Relaxed structures: Fm-3m Rh(111) on F-43m AlAs(111)A

9 cells of Rh(111) on 4 of AlAs(111)A, with [1-10] along [10-1]; the film is strained by −0.4% and −0.4% in the plane and +0.4% along its normal. The learned potential PET-MAD placed the film on the substrate, for up to three pairs of terminations. DFT then relaxed up to 6 Å on each side of the interface, with the rest of the substrate held and the rest of the film rigid, and the same atoms of each slab alone.

The slab of F-43m AlAs(111)A alone (28 Al and 28 As atoms), relaxed in r2SCAN+rVV10:
56
Lattice="8.0146 0 0 4.0073 6.9409 0 0 0 35.84" pbc="T T F"
As 4.052 2.343 6.709
As 7.966 2.342 6.71
As 6.01 5.733 6.709
Al 0.438 0.255 7.787
Al 3.571 0.254 7.787
Al 2.001 2.975 7.785
Al 6.008 3.475 7.759
As 6.01 3.473 10.22
As 10.016 3.497 10.19
As 8.032 6.933 10.193
As 12.004 6.933 10.193
Al 2.002 1.162 11.014
Al 6.01 1.178 11.008
Al 4.021 4.622 11.009
Al 7.997 4.621 11.009
As 2.004 1.157 13.472
As 6.011 1.157 13.472
As 4.007 4.627 13.472
As 8.015 4.627 13.472
Al 4.007 2.314 14.29
Al 8.015 2.314 14.29
Al 6.011 5.784 14.29
Al 10.018 5.784 14.29
As 4.007 2.314 16.744
As 8.015 2.314 16.744
As 6.011 5.784 16.744
As 10.018 5.784 16.744
Al 0 0 17.562
Al 4.007 0 17.562
Al 2.004 3.47 17.562
Al 6.011 3.47 17.562
As 0 0 20.016
As 4.007 0 20.016
As 2.004 3.47 20.016
As 6.011 3.47 20.016
Al 2.004 1.157 20.834
Al 6.011 1.157 20.834
Al 4.007 4.627 20.834
Al 8.015 4.627 20.834
As 2.004 1.157 23.288
As 6.011 1.157 23.288
As 4.007 4.627 23.288
As 8.015 4.627 23.288
Al 4.019 2.32 24.025
Al 8.006 2.32 24.032
Al 6.012 5.773 24.032
Al 10.019 5.784 24.351
As 3.983 2.298 26.441
As 8.034 2.308 26.454
As 6.014 5.801 26.454
Al 6.005 3.466 26.646
As 10.026 5.787 27.083
Al 0.254 0.146 27.592
Al 3.769 0.137 27.588
Al 2.006 3.192 27.589
As 2.013 1.16 29.166

The strained slab of Fm-3m Rh(111) alone (54 Rh atoms), relaxed in r2SCAN+rVV10:
54
Lattice="8.0146 0 0 4.0073 6.9409 0 0 0 24" pbc="T T F"
Rh 0.177 0.144 6.564
Rh 2.849 0.144 6.564
Rh 5.52 0.144 6.564
Rh 1.513 2.458 6.564
Rh 4.185 2.457 6.564
Rh 6.856 2.458 6.564
Rh 2.849 4.771 6.564
Rh 5.52 4.771 6.564
Rh 8.192 4.771 6.564
Rh 1.509 0.913 8.716
Rh 4.181 0.913 8.716
Rh 6.852 0.913 8.716
Rh 2.845 3.227 8.716
Rh 5.516 3.227 8.716
Rh 8.188 3.227 8.716
Rh 4.18 5.54 8.716
Rh 6.852 5.54 8.716
Rh 9.524 5.54 8.716
Rh 2.865 1.696 10.897
Rh 5.536 1.696 10.897
Rh 8.207 1.696 10.897
Rh 4.2 4.009 10.897
Rh 6.872 4.009 10.897
Rh 9.543 4.009 10.897
Rh 5.536 6.323 10.897
Rh 8.207 6.323 10.897
Rh 10.879 6.323 10.897
Rh 0.178 0.144 13.103
Rh 2.849 0.144 13.103
Rh 5.521 0.144 13.103
Rh 1.514 2.458 13.103
Rh 4.185 2.458 13.103
Rh 6.857 2.458 13.103
Rh 2.849 4.771 13.103
Rh 5.521 4.771 13.103
Rh 8.192 4.771 13.103
Rh 1.512 0.919 15.274
Rh 4.183 0.919 15.274
Rh 6.854 0.919 15.274
Rh 2.847 3.232 15.274
Rh 5.519 3.232 15.274
Rh 8.19 3.232 15.274
Rh 4.183 5.546 15.274
Rh 6.854 5.546 15.274
Rh 9.526 5.546 15.274
Rh 2.849 1.69 17.42
Rh 5.521 1.69 17.42
Rh 8.192 1.69 17.42
Rh 4.185 4.003 17.42
Rh 6.856 4.003 17.42
Rh 9.528 4.003 17.42
Rh 5.521 6.317 17.42
Rh 8.192 6.317 17.42
Rh 10.864 6.317 17.42

The interface (28 Al, 28 As and 54 Rh atoms), relaxed in r2SCAN+rVV10:
110
Lattice="8.0146 0 0 4.0073 6.9409 0 0 0 48" pbc="T T F"
Al 8.012 4.636 7.077
As 4.006 2.316 7.842
As 8.014 2.434 8.075
As 6.104 5.73 8.078
As 9.919 5.732 8.076
Al 8.009 0.007 8.578
Al 4.006 0.179 8.964
Al 2.153 3.388 8.96
Al 5.858 3.384 8.961
As 0 0 11.156
As 4.008 0.005 11.389
As 2.009 3.467 11.386
As 6.006 3.466 11.386
Al 2.004 1.157 12.136
Al 6.011 1.157 12.136
Al 4.007 4.627 12.136
Al 8.015 4.627 12.136
As 2.004 1.157 14.59
As 6.011 1.157 14.59
As 4.007 4.627 14.59
As 8.015 4.627 14.59
Al 4.007 2.314 15.408
Al 8.015 2.314 15.408
Al 6.011 5.784 15.408
Al 10.018 5.784 15.408
As 4.007 2.314 17.862
As 8.015 2.314 17.862
As 6.011 5.784 17.862
As 10.018 5.784 17.862
Al 0 0 18.68
Al 4.007 0 18.68
Al 2.004 3.47 18.68
Al 6.011 3.47 18.68
As 0 0 21.134
As 4.007 0 21.134
As 2.004 3.47 21.134
As 6.011 3.47 21.134
Al 2.004 1.157 21.952
Al 6.011 1.157 21.952
Al 4.007 4.627 21.952
Al 8.015 4.627 21.952
As 1.947 1.16 24.383
As 6.068 1.165 24.385
As 4.015 4.691 24.374
As 8.025 4.678 24.515
Al 4.008 2.333 24.91
Al 8.017 2.349 25.324
Al 5.982 5.824 25.316
Al 10.068 5.829 25.318
As 3.987 2.24 27.275
As 8.012 2.283 27.848
As 5.73 6.034 27.818
As 10.312 6.048 27.823
Al 2.171 3.534 28.159
Al 5.818 3.517 28.151
Al 8.018 6.929 28.185
Rh 8.024 0.223 29.188
Rh 4.017 2.516 29.97
Rh 6.729 2.513 30.134
Rh 9.322 2.501 30.143
Rh 5.354 4.882 30.093
Rh 8.016 4.862 30.104
Rh 10.702 4.893 30.094
Rh 2.628 0.225 30.16
Rh 5.405 0.235 30.158
Rh 5.356 3.32 32.247
Rh 1.34 1.008 32.337
Rh 4.029 1.017 32.276
Rh 6.727 1.001 32.338
Rh 2.702 3.321 32.257
Rh 8.037 3.328 32.339
Rh 6.702 5.633 32.319
Rh 9.374 5.636 32.309
Rh 4.027 5.66 32.296
Rh 2.731 1.801 34.478
Rh 5.387 1.797 34.478
Rh 8.06 1.802 34.5
Rh 4.055 4.111 34.467
Rh 6.716 4.108 34.478
Rh 9.408 4.105 34.48
Rh 5.391 6.417 34.482
Rh 8.058 6.432 34.484
Rh 10.728 6.418 34.492
Rh 2.711 0.25 36.684
Rh 5.383 0.25 36.684
Rh 8.054 0.25 36.684
Rh 4.047 2.563 36.684
Rh 6.718 2.563 36.684
Rh 9.39 2.563 36.684
Rh 5.383 4.877 36.684
Rh 8.054 4.877 36.684
Rh 10.726 4.877 36.684
Rh 1.373 1.024 38.855
Rh 4.045 1.024 38.855
Rh 6.716 1.024 38.855
Rh 2.709 3.338 38.855
Rh 5.381 3.338 38.855
Rh 8.052 3.338 38.855
Rh 4.045 5.652 38.855
Rh 6.716 5.652 38.855
Rh 9.388 5.652 38.855
Rh 2.711 1.795 41.001
Rh 5.382 1.795 41.001
Rh 8.054 1.795 41.001
Rh 4.047 4.109 41.001
Rh 6.718 4.109 41.001
Rh 9.39 4.109 41.001
Rh 5.382 6.422 41.001
Rh 8.054 6.422 41.001
Rh 10.726 6.422 41.001
